Relaxed surfaces of MgZn3Te4 (I-42m)

Miller indices refer to the conventional cell with roughly a = 6.3 Å, c = 12.5 Å. A slab's termination, or an adsorbate's site, needn't be the most stable one. Unless it was free, the lattice is the bulk crystal's, which may come from another functional.

A (102) slab with H added as an adsorbate (HMg4Te16Zn12, net moment 0.7 μB), relaxed in RPBE with the first 16 atoms held:
33
Lattice="6.3559 0 0 0 17.9388 0 0 0 21.1754" pbc="T T F"
Te 1.419 6.739 5.691
Te 1.651 2.347 5.785
Te 1.576 11.185 5.824
Te 1.604 15.577 5.786
Mg 0.352 0.005 6.55
Zn 0.307 4.496 6.558
Zn 0.307 8.979 6.552
Zn 0.318 13.396 6.577
Mg 3.01 6.725 8.02
Zn 3.001 2.241 8.092
Zn 3.044 11.201 8.067
Zn 3.017 15.667 8.053
Te 4.607 13.442 8.246
Te 4.668 4.419 8.309
Te 4.679 9.021 8.297
Te 4.56 17.922 8.319
Te 1.409 2.261 10.349
Te 1.422 6.749 10.42
Te 1.467 11.232 10.376
Te 1.601 15.778 10.406
Zn 6.197 4.503 10.617
Zn 6.217 9.027 10.609
Zn 6.208 17.904 10.611
H 4.957 15.293 10.662
Mg 6.059 13.616 10.765
Zn 3.846 15.621 11.899
Mg 3.551 2.208 12.136
Zn 3.495 6.764 12.075
Zn 3.431 11.202 12.138
Te 4.73 8.979 12.828
Te 4.793 4.598 12.878
Te 4.9 17.864 12.931
Te 4.572 13.309 13.172

A (102) slab with H added as an adsorbate (HMg4Te16Zn12, net moment 0.3 μB), relaxed in RPBE with the first 16 atoms held:
33
Lattice="6.3559 0 0 0 17.9388 0 0 0 21.1754" pbc="T T F"
Te 1.419 6.739 5.691
Te 1.651 2.347 5.785
Te 1.576 11.185 5.824
Te 1.604 15.577 5.786
Mg 0.352 0.005 6.55
Zn 0.307 4.496 6.558
Zn 0.307 8.979 6.552
Zn 0.318 13.396 6.577
Mg 3.01 6.725 8.02
Zn 3.001 2.241 8.092
Zn 3.044 11.201 8.067
Zn 3.017 15.667 8.053
Te 4.607 13.442 8.246
Te 4.668 4.419 8.309
Te 4.679 9.021 8.297
Te 4.56 17.922 8.319
Te 1.428 2.229 10.331
Te 1.439 6.744 10.422
Te 1.478 11.233 10.372
Te 1.674 15.707 10.426
Zn 6.247 4.451 10.605
Zn 6.232 9.025 10.604
Mg 6.048 13.658 10.742
H 4.923 15.534 10.664
Zn 5.726 17.168 10.681
Mg 3.566 2.203 12.096
Zn 3.526 6.759 12.058
Zn 3.455 11.212 12.119
Zn 3.798 15.595 12.056
Te 4.749 8.982 12.821
Te 4.826 4.599 12.854
Te 4.841 17.881 13.085
Te 4.642 13.302 13.168

A (102) slab with H added as an adsorbate (HMg4Te16Zn12, net moment 1 μB), relaxed in RPBE with the first 16 atoms held:
33
Lattice="6.3559 0 0 0 17.9388 0 0 0 21.1754" pbc="T T F"
Te 1.419 6.739 5.691
Te 1.651 2.347 5.785
Te 1.576 11.185 5.824
Te 1.604 15.577 5.786
Mg 0.352 0.005 6.55
Zn 0.307 4.496 6.558
Zn 0.307 8.979 6.552
Zn 0.318 13.396 6.577
Mg 3.01 6.725 8.02
Zn 3.001 2.241 8.092
Zn 3.044 11.201 8.067
Zn 3.017 15.667 8.053
Te 4.607 13.442 8.246
Te 4.668 4.419 8.309
Te 4.679 9.021 8.297
Te 4.56 17.922 8.319
Te 1.374 2.234 10.337
Te 1.348 6.669 10.395
Te 1.562 11.16 10.387
Te 1.499 15.76 10.353
Zn 6.133 4.459 10.613
Zn 6.236 8.981 10.611
Mg 6.214 13.451 10.648
Zn 6.18 17.924 10.573
Mg 3.506 2.141 12.108
Zn 3.55 11.363 12.109
Zn 3.493 15.742 12.093
Zn 3.173 6.399 12.315
Te 4.796 4.432 12.927
H 3.653 7.871 12.945
Te 4.87 17.829 12.901
Te 5.072 9.408 12.97
Te 4.648 13.566 12.988

A (102) slab with H added as an adsorbate (HMg4Te16Zn12), relaxed in RPBE with the first 16 atoms held:
33
Lattice="6.3559 0 0 0 17.9388 0 0 0 21.1754" pbc="T T F"
Te 1.419 6.739 5.691
Te 1.651 2.347 5.785
Te 1.576 11.185 5.824
Te 1.604 15.577 5.786
Mg 0.352 0.005 6.55
Zn 0.307 4.496 6.558
Zn 0.307 8.979 6.552
Zn 0.318 13.396 6.577
Mg 3.01 6.725 8.02
Zn 3.001 2.241 8.092
Zn 3.044 11.201 8.067
Zn 3.017 15.667 8.053
Te 4.607 13.442 8.246
Te 4.668 4.419 8.309
Te 4.679 9.021 8.297
Te 4.56 17.922 8.319
Te 1.421 2.219 10.355
Te 1.514 11.166 10.422
Te 1.527 15.749 10.386
Te 1.445 6.676 10.494
Zn 6.301 8.935 10.495
Zn 6.202 4.441 10.595
Mg 6.186 13.483 10.646
Zn 6.188 17.917 10.569
Mg 3.553 2.136 12.137
Zn 3.466 11.528 12.166
Zn 3.499 15.758 12.158
Zn 3.435 6.308 12.273
Te 4.464 8.984 12.609
Te 4.917 17.826 12.927
Te 4.987 4.34 13.001
Te 4.719 13.587 13.081
H 5.589 9.098 13.86

A (102) slab with H added as an adsorbate (HMg4Te16Zn12, net moment 1 μB), relaxed in RPBE with the first 16 atoms held:
33
Lattice="6.3559 0 0 0 17.9388 0 0 0 21.1754" pbc="T T F"
Te 1.419 6.739 5.691
Te 1.651 2.347 5.785
Te 1.576 11.185 5.824
Te 1.604 15.577 5.786
Mg 0.352 0.005 6.55
Zn 0.307 4.496 6.558
Zn 0.307 8.979 6.552
Zn 0.318 13.396 6.577
Mg 3.01 6.725 8.02
Zn 3.001 2.241 8.092
Zn 3.044 11.201 8.067
Zn 3.017 15.667 8.053
Te 4.607 13.442 8.246
Te 4.668 4.419 8.309
Te 4.679 9.021 8.297
Te 4.56 17.922 8.319
Te 1.407 2.256 10.352
Te 1.503 11.159 10.374
Te 1.507 15.751 10.362
Te 1.464 6.688 10.48
Zn 6.311 8.885 10.502
Zn 6.208 0.018 10.566
Zn 6.146 4.535 10.622
Mg 6.197 13.469 10.639
Mg 3.559 2.145 12.125
Zn 3.486 11.404 12.076
Zn 3.5 15.718 12.098
Te 4.6 9.043 12.649
Zn 2.845 6.146 12.945
Te 4.894 17.784 12.894
Te 4.915 4.377 12.975
Te 4.649 13.509 13.013
H 5.744 9.604 13.743
